Relaxed structures from a DFT study of N2 on Te's site in free-standing monolayer 2H-MoTe2

They can include metastable forms and reference structures, such as a clean host or a free molecule. Learned potentials proposed many of the starting structures, and made any amorphous part.

A slab (Mo36N2Te71, charge +2), relaxed in HSE06:
109
Lattice="21.0747 0 0 -10.5374 18.2512 0 0 0 20" pbc="T T F"
Te 0 2.056 8.117
Te 10.538 14.175 8.237
Te -8.747 17.214 8.215
Te 8.748 17.215 8.215
Te 3.475 2.045 8.308
Te 7.01 2.039 8.304
Te 10.538 2.036 8.301
Te 14.066 2.039 8.305
Te 17.6 2.045 8.308
Te -1.761 5.065 8.286
Te 1.761 5.065 8.286
Te 5.272 5.063 8.278
Te 8.782 5.065 8.292
Te 12.295 5.065 8.293
Te 15.804 5.064 8.28
Te -3.513 8.11 8.278
Te 0 8.126 8.259
Te 3.514 8.11 8.276
Te 7.026 8.099 8.278
Te 10.538 8.097 8.273
Te 14.05 8.099 8.28
Te -5.264 11.147 8.268
Te 5.266 11.147 8.266
Te 8.779 11.135 8.26
Te 12.297 11.135 8.261
Te -1.756 11.158 8.28
Te 1.757 11.159 8.28
Te -7.011 14.18 8.261
Te -3.508 14.201 8.282
Te 0 14.208 8.285
Te 3.509 14.202 8.281
Te 7.012 14.181 8.26
Te -5.256 17.242 8.274
Te 5.257 17.242 8.274
Te -1.757 17.252 8.299
Te 1.758 17.252 8.299
Mo 10.538 12.163 10.042
Mo 8.793 15.206 10.029
Mo 12.283 15.206 10.03
Mo -7.048 18.249 10.049
Mo 7.049 18.249 10.049
Mo 10.538 18.233 9.993
Mo 7.006 0.008 10.085
Mo 10.538 0.013 10.09
Mo 14.07 0.008 10.085
Mo -1.63 3.044 10.083
Mo 1.63 3.044 10.083
Mo 8.774 3.047 10.089
Mo 12.302 3.047 10.09
Mo 5.231 3.055 10.089
Mo 15.845 3.055 10.09
Mo 0.001 6.095 10.052
Mo 3.525 6.079 10.071
Mo 7.017 6.076 10.077
Mo 10.538 6.084 10.079
Mo 14.059 6.076 10.078
Mo 17.551 6.079 10.072
Mo -5.27 9.124 10.064
Mo -1.75 9.118 10.064
Mo 1.751 9.118 10.063
Mo 5.271 9.124 10.062
Mo 8.786 9.117 10.061
Mo 12.29 9.117 10.062
Mo -3.521 12.167 10.065
Mo 0.001 12.175 10.069
Mo 3.522 12.167 10.064
Mo 7.028 12.158 10.051
Mo 14.048 12.158 10.052
Mo -5.279 15.218 10.063
Mo -1.758 15.216 10.078
Mo 1.759 15.216 10.078
Mo 5.28 15.218 10.062
N 0.001 1.59 11.014
N 0.001 2.653 11.55
Te -1.755 5.097 11.847
Te 1.757 5.097 11.846
Te 8.787 11.15 11.841
Te 12.289 11.151 11.842
Te -7.039 14.189 11.835
Te 7.04 14.188 11.834
Te 10.538 14.185 11.829
Te -8.796 17.222 11.818
Te 8.797 17.222 11.818
Te 3.435 2.035 11.851
Te 7.003 2.037 11.874
Te 10.538 2.037 11.881
Te 14.072 2.036 11.874
Te 17.64 2.035 11.852
Te 5.266 5.078 11.881
Te 8.779 5.076 11.873
Te 12.296 5.076 11.874
Te 15.81 5.078 11.883
Te -3.514 8.12 11.855
Te 0.001 8.114 11.861
Te 3.515 8.12 11.854
Te 7.027 8.115 11.856
Te 10.538 8.114 11.862
Te 14.048 8.115 11.857
Te -5.276 11.153 11.853
Te -1.759 11.155 11.852
Te 1.76 11.155 11.851
Te 5.277 11.153 11.852
Te -3.523 14.197 11.856
Te 0.001 14.199 11.865
Te 3.524 14.197 11.855
Te -5.292 17.24 11.861
Te -1.764 17.243 11.871
Te 1.765 17.243 11.871
Te 5.293 17.239 11.861

A slab (Mo36N2Te71, charge +1, net moment 1 μB), relaxed in HSE06:
109
Lattice="21.0747 0 0 -10.5374 18.2512 0 0 0 20" pbc="T T F"
Te 3.57 2.012 8.177
Te 7.05 2.022 8.203
Te 10.537 2.023 8.212
Te 14.024 2.022 8.203
Te 17.505 2.012 8.178
Te 0 2.092 8.175
Te -1.783 5.058 8.193
Te 1.784 5.057 8.194
Te 5.28 5.081 8.223
Te 8.787 5.078 8.211
Te 12.287 5.078 8.211
Te 15.795 5.081 8.223
Te -3.521 8.117 8.222
Te 3.521 8.116 8.222
Te 7.032 8.125 8.223
Te 10.537 8.126 8.226
Te 14.043 8.126 8.223
Te -1.757 11.139 8.234
Te 1.757 11.138 8.234
Te -5.276 11.16 8.239
Te 5.276 11.159 8.239
Te 8.786 11.168 8.233
Te 12.289 11.169 8.233
Te -7.042 14.212 8.24
Te -3.515 14.186 8.231
Te 0 14.181 8.234
Te 3.516 14.186 8.232
Te 7.042 14.212 8.24
Te 10.537 14.214 8.238
Te -5.259 17.224 8.222
Te -1.754 17.226 8.221
Te 1.754 17.226 8.222
Te 5.259 17.224 8.223
Te -8.809 17.274 8.24
Te 8.81 17.275 8.243
Te 0 8.071 8.255
Mo 3.513 0.011 9.999
Mo 7.03 0.004 10.006
Mo 14.045 0.004 10.006
Mo 17.561 0.011 10.001
Mo 1.847 3.022 9.974
Mo 5.298 3.03 9.994
Mo 8.787 3.046 9.999
Mo 12.287 3.046 9.999
Mo 15.775 3.03 9.994
Mo 19.23 3.027 9.974
Mo -0.001 5.989 10.01
Mo -3.507 6.086 10.008
Mo 3.508 6.086 10.008
Mo 7.039 6.093 10.005
Mo 10.537 6.088 10.005
Mo 14.037 6.093 10.005
Mo -1.77 9.107 10.021
Mo 1.771 9.107 10.021
Mo 5.274 9.121 10.019
Mo 8.783 9.138 10.017
Mo 12.292 9.138 10.017
Mo 15.801 9.121 10.019
Mo 0 12.149 10.022
Mo -3.51 12.162 10.023
Mo 3.511 12.162 10.023
Mo 7.036 12.181 10.024
Mo 10.538 12.185 10.026
Mo 14.039 12.181 10.024
Mo -8.799 15.242 10.032
Mo -5.272 15.21 10.02
Mo -1.759 15.204 10.016
Mo 1.76 15.204 10.016
Mo 5.272 15.21 10.021
Mo 8.799 15.241 10.033
Mo 0 18.249 10.006
Mo 0.004 0.088 10.051
N -0.603 1.95 11.184
N 0.601 1.941 11.188
Te 3.581 2.021 11.8
Te 7.048 2.031 11.794
Te 10.537 2.03 11.79
Te 14.027 2.031 11.794
Te 17.493 2.022 11.8
Te -1.77 5.016 11.793
Te 1.771 5.014 11.792
Te 5.282 5.069 11.782
Te 8.787 5.072 11.794
Te 12.288 5.072 11.794
Te 15.792 5.069 11.782
Te -3.52 8.102 11.811
Te 0 8.057 11.782
Te 3.52 8.101 11.812
Te 7.033 8.112 11.804
Te 10.537 8.114 11.8
Te 14.042 8.113 11.805
Te -1.756 11.136 11.81
Te 1.756 11.136 11.81
Te -5.274 11.154 11.806
Te 5.274 11.153 11.806
Te 8.784 11.16 11.813
Te 12.291 11.16 11.813
Te -7.033 14.212 11.812
Te -3.513 14.192 11.808
Te 0 14.187 11.802
Te 3.513 14.192 11.809
Te 7.033 14.211 11.812
Te 10.538 14.209 11.825
Te -5.267 17.243 11.796
Te -1.755 17.237 11.797
Te 1.754 17.237 11.797
Te 5.267 17.243 11.797
Te -8.788 17.284 11.82
Te 8.791 17.283 11.819

A slab (Mo36N2Te71), relaxed in HSE06:
109
Lattice="21.0747 0 0 -10.5374 18.2512 0 0 0 20" pbc="T T F"
Te -0.003 2.06 8.11
Te 3.571 1.995 8.175
Te 7.057 2.019 8.183
Te 10.539 2.024 8.205
Te 14.036 2.022 8.233
Te 17.499 2.011 8.163
Te 1.77 5.045 8.169
Te -1.801 5.091 8.168
Te 5.271 5.071 8.22
Te 8.781 5.078 8.217
Te 12.28 5.079 8.2
Te 15.784 5.096 8.198
Te -3.528 8.143 8.19
Te 0.001 8.077 8.235
Te 3.518 8.108 8.224
Te 7.026 8.124 8.215
Te 10.529 8.128 8.219
Te 14.036 8.131 8.224
Te -1.75 11.145 8.224
Te 1.761 11.138 8.218
Te -5.271 11.166 8.217
Te 5.275 11.157 8.231
Te 8.783 11.179 8.246
Te 12.289 11.17 8.215
Te -7.028 14.2 8.243
Te -3.501 14.183 8.208
Te 0.008 14.178 8.219
Te 3.524 14.189 8.246
Te 7.042 14.221 8.223
Te 10.54 14.224 8.227
Te -8.749 17.218 8.151
Te -5.234 17.217 8.205
Te -1.74 17.221 8.216
Te 1.752 17.224 8.207
Te 5.241 17.218 8.186
Te 8.822 17.341 8.339
Mo 1.816 3.012 9.937
Mo 19.188 3.057 9.944
Mo 0.261 0.033 10.049
Mo 7.044 0.009 9.99
Mo 17.418 0.057 10.016
Mo 5.312 3.014 9.981
Mo 8.782 3.034 9.993
Mo 12.27 3.059 9.995
Mo 15.81 3.07 9.989
Mo -0.001 5.999 9.985
Mo 3.486 6.066 9.998
Mo 7.025 6.097 10
Mo 10.541 6.093 10
Mo 14.028 6.085 9.993
Mo 17.532 6.131 9.982
Mo -5.263 9.14 10.002
Mo -1.774 9.107 10
Mo 1.761 9.113 10.009
Mo 5.277 9.12 10.014
Mo 8.775 9.13 10.013
Mo 12.278 9.15 10.007
Mo 3.51 12.144 10.016
Mo -3.511 12.169 10.007
Mo 0.012 12.152 10.009
Mo 7.014 12.198 10.02
Mo 10.563 12.197 10.018
Mo 14.044 12.158 10.012
Mo -5.238 15.204 10.004
Mo -1.752 15.189 10.003
Mo 1.746 15.211 10.009
Mo 5.294 15.232 10.017
Mo 8.795 15.192 10.025
Mo -8.786 15.261 10.018
Mo -7.016 18.206 9.981
Mo 0.011 18.249 9.999
Mo 3.503 18.211 10.004
N -0.69 1.771 10.897
N 0.528 1.863 11.004
Te 8.825 17.32 11.728
Te 3.555 2.005 11.755
Te 7.046 2.023 11.791
Te 10.537 2.029 11.786
Te 14.039 2.034 11.758
Te 17.5 2.027 11.809
Te -1.795 5.037 11.754
Te 1.737 4.983 11.774
Te 5.266 5.054 11.768
Te 8.781 5.07 11.779
Te 12.285 5.077 11.793
Te 15.794 5.095 11.776
Te -3.524 8.121 11.799
Te -0.007 8.055 11.763
Te 3.51 8.089 11.792
Te 7.026 8.11 11.804
Te 10.533 8.118 11.795
Te 14.042 8.12 11.778
Te -1.753 11.136 11.787
Te 1.754 11.132 11.806
Te -5.267 11.158 11.797
Te 5.271 11.15 11.804
Te 8.785 11.173 11.789
Te 12.295 11.162 11.811
Te -7.018 14.202 11.781
Te -3.501 14.187 11.802
Te 0.003 14.181 11.796
Te 3.517 14.191 11.783
Te 7.037 14.222 11.82
Te 10.549 14.222 11.815
Te -5.241 17.236 11.778
Te -1.747 17.23 11.779
Te 1.746 17.232 11.801
Te 5.233 17.23 11.837
Te -8.693 17.24 11.89

A slab (Mo36N2Te71), relaxed in HSE06:
109
Lattice="21.0747 0 0 -10.5374 18.2512 0 0 0 20" pbc="T T F"
Te 0.056 1.995 8.015
Te 3.557 2.019 8.228
Te -8.75 17.202 8.227
Te 7.043 2.022 8.292
Te 10.535 2.026 8.312
Te 14.028 2.025 8.292
Te 1.747 5.051 8.266
Te 5.269 5.07 8.293
Te 8.774 5.073 8.317
Te 12.279 5.072 8.329
Te 15.778 5.086 8.3
Te -3.521 8.132 8.292
Te -0.008 8.088 8.308
Te 3.502 8.094 8.332
Te 7.017 8.115 8.324
Te 10.527 8.117 8.322
Te 14.041 8.123 8.329
Te -1.746 11.136 8.332
Te 1.764 11.142 8.325
Te -5.268 11.156 8.312
Te 5.271 11.151 8.329
Te 8.774 11.158 8.324
Te 12.287 11.157 8.316
Te -7.011 14.182 8.291
Te -3.492 14.182 8.304
Te 0.017 14.185 8.316
Te 3.526 14.194 8.325
Te 7.035 14.212 8.332
Te 10.537 14.195 8.293
Te -5.232 17.216 8.264
Te -1.734 17.226 8.305
Te 1.776 17.237 8.333
Te 5.285 17.256 8.309
Te 8.791 17.254 8.265
Te 17.606 2.097 8.406
Te -1.794 4.997 8.406
Mo 0.07 0.086 9.962
Mo 1.715 2.937 9.962
Mo -7.011 18.243 10.017
Mo 10.539 0.002 10.102
Mo 14.077 0.024 10.108
Mo -1.429 2.853 10.134
Mo 5.268 3.033 10.063
Mo 8.776 3.038 10.097
Mo 12.284 3.03 10.107
Mo 15.706 3.085 10.108
Mo 3.496 6.025 10.085
Mo 0.02 6.059 10.091
Mo 7.01 6.077 10.101
Mo 10.521 6.09 10.109
Mo 14.04 6.089 10.11
Mo 17.475 6.148 10.107
Mo -5.263 9.139 10.107
Mo -1.763 9.09 10.108
Mo 1.737 9.108 10.108
Mo 5.262 9.118 10.114
Mo 8.776 9.129 10.113
Mo 12.28 9.135 10.109
Mo -7.025 12.173 10.096
Mo -3.514 12.165 10.102
Mo 0.013 12.162 10.109
Mo 3.52 12.163 10.115
Mo 7.028 12.176 10.114
Mo 10.535 12.183 10.1
Mo -8.774 15.214 10.062
Mo -5.258 15.208 10.075
Mo -1.744 15.202 10.097
Mo 1.767 15.2 10.11
Mo 5.273 15.234 10.108
Mo 8.823 15.252 10.085
Mo -3.507 18.243 10.075
Mo 7.056 18.246 10.091
N 0.199 1.91 10.999
Te 3.462 2.006 11.807
Te 17.589 2.079 11.805
Te 1.721 4.931 11.838
Te -1.788 5.021 11.804
Te -5.283 17.245 11.847
Te -8.788 17.291 11.806
Te 8.884 17.336 11.838
Te 7.006 2.017 11.866
Te 10.523 2.025 11.893
Te 14.026 2.026 11.924
Te 5.252 5.038 11.877
Te 8.765 5.064 11.89
Te 12.277 5.069 11.89
Te 15.781 5.084 11.921
Te -3.522 8.133 11.923
Te -0.004 8.066 11.897
Te 3.493 8.062 11.877
Te 7.016 8.102 11.896
Te 10.529 8.116 11.901
Te 14.042 8.126 11.89
Te -1.753 11.139 11.882
Te 1.76 11.137 11.897
Te -5.273 11.167 11.893
Te 5.273 11.151 11.901
Te 8.784 11.166 11.896
Te 12.29 11.17 11.889
Te -7.025 14.217 11.866
Te -3.512 14.2 11.878
Te 0.006 14.192 11.895
Te 3.528 14.2 11.898
Te 7.058 14.236 11.877
Te 10.556 14.225 11.876
Te -1.76 17.234 11.878
Te 1.771 17.241 11.882
Te 5.306 17.263 11.897
N -0.473 2.301 11.985

A slab (Mo36N2Te71, charge -1, net moment 1 μB), relaxed in r2SCAN+rVV10:
109
Lattice="21.2375 0 0 -10.6187 18.3922 0 0 0 20" pbc="T T F"
Te 0.073 2.002 8.003
Te 3.603 2.028 8.222
Te -8.802 17.324 8.221
Te 7.104 2.032 8.294
Te 10.616 2.034 8.317
Te 14.13 2.032 8.283
Te 1.76 5.087 8.266
Te 5.312 5.103 8.302
Te 8.846 5.107 8.323
Te 12.378 5.1 8.339
Te 15.897 5.128 8.317
Te -0.011 8.136 8.318
Te -3.543 8.207 8.283
Te 3.531 8.151 8.338
Te 7.076 8.174 8.332
Te 10.617 8.176 8.33
Te 14.161 8.189 8.339
Te -5.301 11.248 8.316
Te -1.754 11.222 8.34
Te 1.782 11.222 8.332
Te 5.317 11.236 8.336
Te 8.848 11.244 8.332
Te 12.39 11.244 8.323
Te -7.055 14.29 8.293
Te -3.512 14.291 8.308
Te 0.023 14.293 8.321
Te 3.562 14.305 8.332
Te 7.096 14.326 8.339
Te 10.625 14.307 8.301
Te -5.263 17.344 8.267
Te -1.743 17.355 8.308
Te 1.794 17.368 8.341
Te 5.339 17.401 8.319
Te 8.865 17.391 8.266
Te 17.756 2.142 8.434
Te -1.825 5.012 8.434
Mo 0.093 0.074 9.959
Mo 1.753 2.95 9.96
Mo -7.056 18.38 10.022
Mo 14.188 0.024 10.121
Mo 17.743 0.001 10.105
Mo 5.318 3.044 10.073
Mo 12.378 3.03 10.119
Mo 8.844 3.054 10.109
Mo 15.781 3.097 10.121
Mo 0.022 6.094 10.105
Mo 3.523 6.066 10.097
Mo 7.068 6.119 10.113
Mo 10.604 6.131 10.121
Mo 14.143 6.14 10.121
Mo 17.599 6.243 10.12
Mo -5.284 9.224 10.119
Mo -1.774 9.161 10.12
Mo 1.752 9.172 10.12
Mo 5.306 9.185 10.126
Mo 8.849 9.197 10.125
Mo 12.382 9.21 10.121
Mo -7.071 12.273 10.108
Mo -3.535 12.264 10.113
Mo 0.019 12.257 10.121
Mo 3.552 12.256 10.127
Mo 7.088 12.272 10.126
Mo 10.624 12.278 10.113
Mo -8.825 15.33 10.072
Mo -5.292 15.324 10.086
Mo -1.752 15.318 10.108
Mo 1.784 15.313 10.122
Mo 5.322 15.357 10.121
Mo 8.897 15.376 10.097
Mo -3.527 18.38 10.086
Mo 0 18.389 10.114
Mo -1.384 2.845 10.164
N 0.242 1.904 10.993
Te 3.494 2.015 11.823
Te 17.731 2.126 11.814
Te -1.822 5.042 11.815
Te -8.846 17.424 11.821
Te 7.065 2.026 11.887
Te 10.603 2.033 11.912
Te 1.733 4.952 11.853
Te 5.294 5.07 11.892
Te 8.837 5.097 11.908
Te 12.377 5.098 11.904
Te 15.899 5.127 11.926
Te -0.006 8.115 11.913
Te 3.521 8.118 11.895
Te 7.075 8.161 11.913
Te 10.62 8.175 11.916
Te 14.163 8.191 11.904
Te -1.76 11.225 11.898
Te 1.778 11.218 11.914
Te 5.318 11.236 11.919
Te -5.307 11.26 11.912
Te 8.859 11.252 11.913
Te 12.394 11.257 11.907
Te -7.069 14.327 11.887
Te -3.532 14.31 11.897
Te 0.011 14.3 11.914
Te 3.563 14.311 11.914
Te 10.646 14.339 11.892
Te 7.12 14.351 11.895
Te -5.319 17.376 11.862
Te -1.77 17.363 11.898
Te 1.788 17.371 11.898
Te 5.359 17.407 11.914
Te 8.968 17.484 11.852
Te 14.128 2.033 11.958
N -0.436 2.296 11.997
Te -3.545 8.207 11.957

A slab (Mo36N2Te71, charge -1, net moment 1 μB), relaxed in r2SCAN+rVV10:
109
Lattice="21.2375 0 0 -10.6187 18.3922 0 0 0 20" pbc="T T F"
Te 0.02 2.092 8.085
Te 1.8 5.156 8.123
Te 3.624 2.01 8.164
Te 7.114 2.021 8.215
Te 10.625 2.034 8.211
Te 14.134 2.033 8.196
Te 17.653 2.013 8.198
Te -1.796 5.073 8.19
Te 5.32 5.127 8.205
Te 8.856 5.114 8.21
Te 12.387 5.116 8.221
Te 15.924 5.111 8.225
Te -0.009 8.144 8.241
Te -3.549 8.18 8.221
Te 3.548 8.204 8.201
Te 7.087 8.195 8.223
Te 10.622 8.192 8.228
Te 14.154 8.19 8.227
Te -5.318 11.249 8.24
Te -1.773 11.226 8.228
Te 1.764 11.232 8.228
Te 5.309 11.25 8.228
Te 8.851 11.261 8.227
Te -7.095 14.339 8.236
Te -3.543 14.293 8.25
Te -0.002 14.285 8.226
Te 3.531 14.291 8.22
Te 10.616 14.344 8.236
Te -5.259 17.334 8.176
Te -1.752 17.348 8.215
Te 1.762 17.349 8.22
Te 5.277 17.35 8.211
Te 8.807 17.355 8.151
Te 12.383 11.272 8.253
Te 7.083 14.314 8.253
Te -8.9 17.491 8.356
Mo 1.899 3.134 9.896
Mo 3.717 0.008 10.02
Mo 14.14 0.001 10.007
Mo 20.944 0.065 10.05
Mo 15.885 3.046 9.997
Mo 19.443 3.014 9.961
Mo 5.346 3.072 9.984
Mo 8.87 3.067 10.003
Mo 12.389 3.059 10.006
Mo 0.003 6.049 9.991
Mo -3.533 6.137 10.009
Mo 7.091 6.143 10
Mo 10.615 6.139 10.012
Mo 14.153 6.142 10.013
Mo 3.528 6.166 9.984
Mo -1.783 9.185 10.022
Mo 1.781 9.185 10.013
Mo 5.305 9.205 10.016
Mo 8.854 9.218 10.021
Mo 12.389 9.207 10.026
Mo 15.924 9.196 10.028
Mo -3.535 12.241 10.031
Mo -0.006 12.246 10.025
Mo -7.071 12.295 10.035
Mo 3.533 12.259 10.023
Mo 7.079 12.256 10.028
Mo 10.593 12.296 10.034
Mo -5.316 15.345 10.031
Mo -1.753 15.319 10.023
Mo 1.767 15.307 10.019
Mo 5.28 15.324 10.021
Mo 12.373 15.319 10.04
Mo 8.852 15.385 10.033
Mo -3.518 18.348 10.011
Mo 7.064 18.337 9.999
Mo 0.003 18.383 10.011
N 0.712 1.795 10.896
N -0.517 1.885 11.087
Te -8.901 17.479 11.73
Te 7.096 2.036 11.782
Te 10.622 2.041 11.802
Te 14.143 2.038 11.809
Te 17.663 2.021 11.78
Te 3.597 2.053 11.778
Te -1.763 5.021 11.781
Te 1.778 5.057 11.783
Te 5.305 5.118 11.771
Te 8.846 5.11 11.8
Te 12.385 5.108 11.8
Te 15.929 5.098 11.789
Te 0 8.114 11.778
Te -3.54 8.159 11.82
Te 3.54 8.168 11.811
Te 7.08 8.177 11.802
Te 10.617 8.18 11.812
Te 14.154 8.176 11.819
Te -5.314 11.241 11.824
Te -1.766 11.218 11.825
Te 1.765 11.219 11.813
Te 5.304 11.239 11.818
Te 8.845 11.25 11.829
Te 12.382 11.264 11.812
Te -7.089 14.341 11.838
Te -3.537 14.298 11.809
Te 0.002 14.288 11.819
Te 3.53 14.294 11.822
Te 7.073 14.317 11.804
Te 10.609 14.342 11.836
Te -1.751 17.361 11.815
Te 1.766 17.36 11.805
Te 5.282 17.368 11.806
Te -5.256 17.355 11.865
Te 8.763 17.383 11.915

A slab (Mo36N2Te71, charge -1, net moment 1 μB), relaxed in r2SCAN+rVV10:
109
Lattice="21.2375 0 0 -10.6187 18.3922 0 0 0 20" pbc="T T F"
Te -0.004 1.965 7.996
Te -8.786 17.31 8.214
Te 8.781 17.307 8.214
Te -3.536 8.187 8.334
Te -0.001 8.159 8.333
Te 3.535 8.189 8.331
Te -5.302 11.236 8.349
Te 5.299 11.236 8.348
Te 8.84 11.216 8.344
Te 12.395 11.216 8.344
Te -7.053 14.284 8.327
Te 7.049 14.282 8.326
Te 10.617 14.275 8.307
Te 5.293 17.384 8.349
Te 7.083 2.044 8.379
Te 10.619 2.042 8.402
Te 14.155 2.044 8.381
Te 3.502 2.113 8.426
Te 17.732 2.107 8.42
Te -1.777 5.046 8.41
Te 1.777 5.042 8.415
Te 5.326 5.095 8.37
Te 8.849 5.091 8.401
Te 12.388 5.091 8.4
Te 15.912 5.094 8.369
Te 7.071 8.16 8.378
Te 10.618 8.151 8.373
Te 14.164 8.16 8.378
Te -1.766 11.235 8.367
Te 1.764 11.235 8.367
Te -3.529 14.31 8.357
Te -0.001 14.313 8.365
Te 3.526 14.309 8.356
Te -5.297 17.387 8.351
Te -1.77 17.38 8.391
Te 1.767 17.38 8.39
Mo 10.615 18.29 9.928
Mo -0.002 6.149 10.137
Mo 3.603 6.191 10.147
Mo 17.636 6.184 10.148
Mo -1.759 9.176 10.148
Mo 1.759 9.175 10.148
Mo -3.546 12.265 10.15
Mo 3.544 12.265 10.149
Mo 7.076 12.257 10.135
Mo 10.617 12.25 10.12
Mo 14.159 12.257 10.135
Mo -8.847 15.327 10.082
Mo -5.311 15.331 10.136
Mo 5.308 15.329 10.135
Mo 8.842 15.325 10.081
Mo -7.125 18.367 10.105
Mo 7.12 18.366 10.103
Mo 7.065 0.01 10.176
Mo 10.619 -0.001 10.189
Mo 14.17 0.008 10.175
Mo -1.449 2.912 10.165
Mo 1.433 2.904 10.167
Mo 8.843 3.042 10.197
Mo 12.396 3.044 10.196
Mo 5.367 3.082 10.194
Mo 15.879 3.081 10.192
Mo 7.073 6.125 10.179
Mo 10.619 6.123 10.184
Mo 14.164 6.123 10.179
Mo -5.293 9.207 10.153
Mo 5.288 9.209 10.152
Mo 8.85 9.192 10.156
Mo 12.386 9.191 10.156
Mo -0.001 12.27 10.155
Mo -1.77 15.322 10.165
Mo 1.768 15.323 10.165
N -0.008 1.65 10.872
N -0.007 2.511 11.816
Te 3.42 2.057 11.891
Te 17.815 2.051 11.894
Te -1.785 5.055 11.869
Te 1.787 5.052 11.864
Te 7.068 8.185 11.948
Te 14.167 8.184 11.949
Te -5.315 11.249 11.943
Te -1.771 11.231 11.935
Te 1.769 11.231 11.935
Te 5.313 11.25 11.943
Te 8.852 11.248 11.931
Te 12.383 11.248 11.931
Te -7.102 14.318 11.909
Te -3.556 14.308 11.944
Te 3.553 14.308 11.944
Te 7.098 14.317 11.91
Te 10.617 14.315 11.88
Te -8.917 17.389 11.855
Te -5.364 17.381 11.928
Te 5.36 17.379 11.928
Te 8.911 17.386 11.855
Te 7.071 2.027 12.004
Te 10.619 2.034 11.99
Te 14.168 2.027 12
Te 5.301 5.114 11.981
Te 8.842 5.105 11.975
Te 12.395 5.105 11.975
Te 15.937 5.111 11.982
Te 0 8.147 11.957
Te -3.533 8.188 11.963
Te 3.531 8.19 11.966
Te 10.617 8.179 11.96
Te -0.001 14.301 11.96
Te -1.785 17.363 11.965
Te 1.783 17.362 11.966

A slab (Mo36N2Te71, charge -1, net moment 3 μB), relaxed in r2SCAN+rVV10:
109
Lattice="21.2375 0 0 -10.6187 18.3922 0 0 0 20" pbc="T T F"
Te 0.05 2.015 8.003
Te 3.586 2.037 8.221
Te 14.089 1.998 8.245
Te -3.535 8.258 8.245
Te -8.819 17.334 8.222
Te 7.094 2.039 8.291
Te 10.609 2.038 8.329
Te 1.758 5.097 8.264
Te 5.312 5.111 8.303
Te 8.851 5.11 8.321
Te 12.398 5.097 8.335
Te -0.015 8.16 8.328
Te 3.53 8.158 8.338
Te 7.08 8.176 8.332
Te 10.627 8.17 8.341
Te 14.174 8.174 8.335
Te -1.755 11.249 8.333
Te 1.779 11.232 8.331
Te 5.317 11.236 8.341
Te 8.849 11.24 8.333
Te 12.389 11.238 8.322
Te -5.309 11.252 8.329
Te -7.067 14.295 8.292
Te -3.525 14.301 8.305
Te 0.01 14.3 8.321
Te 3.552 14.302 8.332
Te 7.089 14.322 8.339
Te 10.619 14.302 8.305
Te -5.276 17.352 8.266
Te -1.758 17.36 8.305
Te 1.77 17.354 8.333
Te 5.316 17.391 8.329
Te 8.854 17.386 8.265
Te 17.738 2.117 8.425
Te -1.813 5.038 8.424
Te 15.965 5.088 8.393
Mo 0.075 0.084 9.96
Mo 1.735 2.959 9.959
Mo -7.071 18.388 10.02
Mo 14.143 0.018 10.121
Mo 5.307 3.049 10.07
Mo 12.393 3.036 10.121
Mo 15.734 2.954 10.122
Mo 8.829 3.064 10.109
Mo 0.026 6.104 10.104
Mo 3.521 6.075 10.096
Mo 7.076 6.123 10.113
Mo 10.617 6.114 10.124
Mo 14.143 6.14 10.126
Mo -3.54 6.356 10.121
Mo -5.281 9.209 10.121
Mo -1.793 9.202 10.121
Mo 1.756 9.187 10.121
Mo 5.307 9.182 10.128
Mo 8.85 9.196 10.128
Mo 12.403 9.207 10.124
Mo -7.087 12.281 10.11
Mo -3.534 12.279 10.114
Mo 0.015 12.268 10.122
Mo 3.546 12.258 10.129
Mo 7.091 12.27 10.129
Mo 10.624 12.269 10.115
Mo -8.835 15.338 10.072
Mo -5.304 15.329 10.085
Mo -1.768 15.327 10.108
Mo 1.772 15.311 10.123
Mo 5.311 15.344 10.122
Mo 8.888 15.372 10.098
Mo -3.538 18.388 10.084
Mo -0.012 18.379 10.114
Mo 7.116 18.383 10.105
Mo -1.417 2.862 10.156
N 0.217 1.919 10.993
Te 3.479 2.023 11.819
Te 17.719 2.098 11.82
Te -1.806 5.065 11.82
Te -8.861 17.434 11.82
Te 7.053 2.032 11.887
Te 10.595 2.036 11.901
Te 1.731 4.963 11.852
Te 5.293 5.075 11.888
Te 8.84 5.099 11.912
Te 12.395 5.093 11.914
Te 15.97 5.085 11.858
Te -0.012 8.138 11.903
Te 3.519 8.123 11.896
Te 7.077 8.161 11.917
Te 10.629 8.168 11.911
Te 14.176 8.177 11.914
Te 1.774 11.227 11.917
Te 5.317 11.235 11.918
Te 8.859 11.248 11.918
Te -5.314 11.265 11.902
Te -1.762 11.252 11.907
Te 12.393 11.253 11.913
Te -7.081 14.335 11.888
Te -3.546 14.321 11.9
Te -0.003 14.307 11.915
Te 3.553 14.308 11.918
Te 7.114 14.348 11.898
Te 10.64 14.337 11.889
Te -5.333 17.385 11.858
Te -1.786 17.369 11.9
Te 1.763 17.358 11.907
Te 5.335 17.399 11.904
Te 8.957 17.478 11.853
Te 14.088 1.999 11.997
N -0.462 2.311 11.993
Te -3.535 8.258 11.997
